Relaxed point defects in InGeSe3 (P-31m)

Each is one defect in a periodic cell, named by the atoms that it adds and removes. Nearby atoms may have rearranged, and its site needn't be the most stable one. Unless it was free, the lattice is the bulk crystal's, which may come from another functional.

One interstitial Cu atom (CuGe10In10Se30, charge +1), relaxed in r2SCAN+rVV10:
51
Lattice="-3.2999 -5.7156 6.7897 -9.8997 5.7156 0 -9.8997 -5.7156 -6.7897" pbc="T T T"
Ge -9.894 -5.689 -5.577
Se -11.051 -3.719 -4.994
Se -14.337 -2.014 -4.994
Se -17.478 0.065 -5.016
Cu -6.574 -3.797 -3.413
Se -12.109 -9.446 -1.823
Se -15.383 -7.693 -1.792
Se -18.779 -5.749 -1.813
Se -12.18 -5.725 -1.777
Se -8.707 -3.76 -1.793
Se -15.375 -3.724 -1.773
Se -18.618 -1.98 -1.819
Se -12.053 -1.987 -1.801
Se -5.501 -2.033 -1.792
Se -8.907 -0.002 -1.805
Se -15.489 0.072 -1.791
Se -12.052 2 -1.803
Ge -16.507 -5.709 -1.163
Ge -9.886 -5.738 -1.197
Ge -13.177 0.016 -1.212
Ge -6.622 -0.011 -1.224
In -19.816 -3.825 -0.144
In -13.248 -7.636 -0.019
In -13.196 -3.813 -0.008
In -16.507 -1.898 0.004
In -9.91 -1.857 0.006
In -3.241 -1.921 0.023
In -9.883 1.914 0.002
In -3.303 1.879 -0.016
In -6.596 -3.795 0.121
Ge -6.589 -0.008 1.149
Ge -16.5 -5.751 1.21
Ge -9.871 -5.715 1.181
Ge -13.212 0 1.16
Se -10.979 -7.736 1.77
Se -14.2 -5.721 1.782
Se -7.596 -5.748 1.811
Se -17.7 -3.773 1.781
Se -11.028 -3.736 1.767
Se -4.409 -3.721 1.804
Se -14.341 -1.982 1.778
Se -7.755 -1.955 1.811
Se -10.93 0.014 1.78
Se -4.307 -0.023 1.763
Se -7.72 1.977 1.768
Se -10.992 3.743 1.825
Se -5.581 -5.739 5.018
Se -8.76 -3.765 4.954
Se -12.046 -1.981 5.012
Ge -13.192 -0.009 5.63
In -9.861 -1.946 6.763

One interstitial Cu atom (CuGe10In10Se30, charge +3), relaxed in r2SCAN+rVV10:
51
Lattice="-3.2999 -5.7156 6.7897 -9.8997 5.7156 0 -9.8997 -5.7156 -6.7897" pbc="T T T"
Ge -9.87 -5.631 -5.433
Se -14.372 -2.02 -5.059
Se -11.076 -3.668 -4.956
Se -17.438 0.18 -4.907
Cu -6.722 -3.737 -3.391
Se -5.579 -2.124 -1.901
Se -12.121 -9.448 -1.783
Se -15.4 -7.702 -1.827
Se -18.803 -5.755 -1.848
Se -12.201 -5.738 -1.78
Se -8.759 -3.767 -1.751
Se -15.372 -3.704 -1.808
Se -18.602 -1.99 -1.821
Se -12.072 -1.953 -1.79
Se -8.964 -0.021 -1.836
Se -15.481 0.097 -1.785
Se -12.055 2.054 -1.732
Ge -6.659 -0.07 -1.368
Ge -9.908 -5.771 -1.186
Ge -16.514 -5.697 -1.243
Ge -13.176 0.053 -1.203
In -19.807 -3.812 -0.153
In -13.283 -7.619 -0.026
In -13.197 -3.813 -0.023
In -16.517 -1.907 0.01
In -9.94 -1.847 0.024
In -9.852 1.908 0.01
In -6.615 -3.808 0.132
In -3.077 -1.932 0.226
Ge -6.571 -0.05 1.038
Ge -16.512 -5.767 1.168
Ge -9.857 -5.69 1.191
Ge -13.227 0.004 1.213
Se -4.314 -0.01 1.737
Se -7.656 1.977 1.663
Se -10.989 -7.708 1.762
Se -7.576 -5.762 1.817
Se -14.219 -5.711 1.757
Se -17.686 -3.792 1.758
Se -11.046 -3.723 1.768
Se -4.425 -3.711 1.834
Se -14.35 -1.988 1.787
Se -7.765 -1.941 1.781
Se -10.931 0.047 1.796
Se -10.882 3.743 1.967
Se -8.717 -3.859 4.822
Se -5.546 -5.793 5.112
Se -12.037 -1.97 5.052
Ge -13.154 -0.002 5.744
In -9.771 -2.067 6.599
In -6.589 -3.856 6.75

One interstitial Cu atom (CuGe10In10Se30, charge -1), relaxed in r2SCAN+rVV10:
51
Lattice="-3.2999 -5.7156 6.7897 -9.8997 5.7156 0 -9.8997 -5.7156 -6.7897" pbc="T T T"
Ge -9.843 -5.69 -5.582
Se -11.029 -3.741 -4.976
Se -14.33 -1.977 -4.989
Se -17.522 -0.17 -4.82
Se -12.348 -9.405 -2.056
Se -18.466 -1.748 -2.015
Se -12.172 -5.729 -1.753
Se -15.389 -3.735 -1.774
Se -12.057 -1.981 -1.753
Se -5.461 -1.997 -1.763
Se -15.319 -7.673 -1.704
Se -8.808 -3.714 -1.729
Se -15.458 -0.021 -1.743
Se -8.897 0.029 -1.731
Se -12.034 1.984 -1.726
Ge -16.53 -5.715 -1.166
Ge -6.601 -0.019 -1.158
Ge -9.891 -5.732 -1.138
Ge -13.18 0.006 -1.145
In -19.788 -3.837 -0.818
In -16.502 -9.517 0.001
In -19.795 -7.563 -0.021
In -13.222 -3.814 0.023
In -6.613 -3.838 -0.007
In -3.302 -1.916 0.049
In -9.87 1.921 0.045
In -13.138 -7.645 0.053
In -16.554 -1.937 0.068
In -9.902 -1.896 0.051
Ge -16.551 -5.675 1.223
Ge -13.194 0 1.22
Ge -6.595 -0.022 1.206
Ge -9.911 -5.768 1.25
Cu -19.777 -3.796 1.662
Se -14.241 -5.715 1.768
Se -7.629 -5.722 1.841
Se -11.042 -3.739 1.78
Se -4.479 -3.747 1.79
Se -14.312 -1.973 1.836
Se -7.7 -2.025 1.801
Se -10.91 0.011 1.826
Se -4.308 0.004 1.809
Se -7.711 1.964 1.804
Se -11.015 3.758 1.794
Se -11.183 -7.573 2.072
Se -17.458 -3.668 2.068
Se -8.769 -0.287 4.686
Se -8.783 -3.763 5.004
Se -12.075 -1.962 4.99
Se -5.614 -5.748 5.067
Ge -13.202 0.016 5.61

One interstitial Cu atom (CuGe10In10Se30, atomic moments summing to 0.7 μB), relaxed in r2SCAN+rVV10:
51
Lattice="-3.2999 -5.7156 6.7897 -9.8997 5.7156 0 -9.8997 -5.7156 -6.7897" pbc="T T T"
In -13.197 -3.815 -6.779
Ge -9.871 -5.694 -5.58
Se -11.026 -3.728 -4.977
Se -14.343 -1.977 -4.989
Se -17.524 -0.154 -4.874
Se -12.3 -9.419 -1.999
Se -18.696 -5.946 -2.022
Se -18.51 -1.803 -1.971
Se -15.386 -3.726 -1.774
Se -12.055 -1.98 -1.754
Se -5.465 -2 -1.759
Se -15.34 -7.683 -1.727
Se -12.183 -5.731 -1.75
Se -8.79 -3.723 -1.741
Se -15.465 -0.008 -1.75
Se -8.898 0.017 -1.73
Se -12.039 1.985 -1.742
Ge -16.505 -5.709 -1.158
Ge -6.603 -0.021 -1.156
Ge -9.903 -5.716 -1.139
Ge -13.18 0.007 -1.149
In -19.807 -3.834 -0.826
In -13.184 -7.619 0.047
In -13.208 -3.802 0.027
In -6.608 -3.828 0.01
In -16.503 -1.911 0.043
In -9.901 -1.895 0.046
In -3.303 -1.918 0.041
In -9.887 1.907 0.043
Ge -16.532 -5.694 1.224
Ge -9.9 -5.744 1.243
Ge -13.193 -0.001 1.216
Ge -6.595 -0.02 1.209
Cu -19.776 -3.785 1.693
Se -14.23 -5.707 1.784
Se -7.614 -5.737 1.819
Se -11.035 -3.73 1.79
Se -4.466 -3.745 1.793
Se -14.314 -1.975 1.836
Se -7.712 -2.012 1.811
Se -10.91 0.01 1.824
Se -4.308 0.003 1.806
Se -7.721 1.966 1.805
Se -11.021 3.751 1.798
Se -11.178 -7.571 2.01
Se -17.457 -3.664 1.994
Se -8.772 -3.765 5.011
Se -12.054 -1.977 5.01
Se -5.608 -5.745 5.051
Ge -13.21 -0.011 5.619
In -9.894 -1.908 6.783

One interstitial Cu atom (CuGe10In10Se30, charge +2, atomic moments summing to 0.8 μB), relaxed in r2SCAN+rVV10:
51
Lattice="-3.2999 -5.7156 6.7897 -9.8997 5.7156 0 -9.8997 -5.7156 -6.7897" pbc="T T T"
Ge -9.869 -5.645 -5.477
Se -11.066 -3.682 -4.968
Se -14.364 -2.01 -5.043
Se -17.447 0.154 -4.928
Cu -6.728 -3.732 -3.39
Se -5.562 -2.104 -1.876
Se -12.118 -9.449 -1.794
Se -15.401 -7.704 -1.829
Se -18.788 -5.754 -1.847
Se -12.195 -5.729 -1.778
Se -8.752 -3.757 -1.753
Se -15.375 -3.711 -1.808
Se -18.607 -1.982 -1.82
Se -12.068 -1.963 -1.791
Se -8.951 -0.012 -1.831
Se -15.484 0.075 -1.783
Se -12.062 2.036 -1.75
Ge -6.652 -0.059 -1.327
Ge -9.904 -5.76 -1.191
Ge -16.506 -5.701 -1.214
Ge -13.18 0.038 -1.187
In -19.802 -3.824 -0.15
In -13.287 -7.621 -0.034
In -13.207 -3.808 -0.017
In -16.506 -1.909 0.004
In -9.939 -1.837 0.025
In -9.862 1.902 0.005
In -6.597 -3.804 0.131
In -3.108 -1.942 0.188
Ge -6.581 -0.036 1.061
Ge -16.509 -5.753 1.167
Ge -9.86 -5.694 1.186
Ge -13.22 0.004 1.196
Se -10.994 -7.712 1.746
Se -4.317 -0.02 1.739
Se -7.67 1.985 1.685
Se -7.583 -5.762 1.809
Se -14.218 -5.713 1.768
Se -17.686 -3.778 1.765
Se -11.042 -3.728 1.766
Se -4.418 -3.714 1.838
Se -14.346 -1.985 1.79
Se -7.76 -1.946 1.79
Se -10.931 0.04 1.803
Se -10.899 3.742 1.929
Se -8.717 -3.847 4.857
Se -12.033 -1.975 5.043
Se -5.557 -5.786 5.096
Ge -13.162 -0.008 5.717
In -9.776 -2.041 6.625
In -6.583 -3.845 6.763
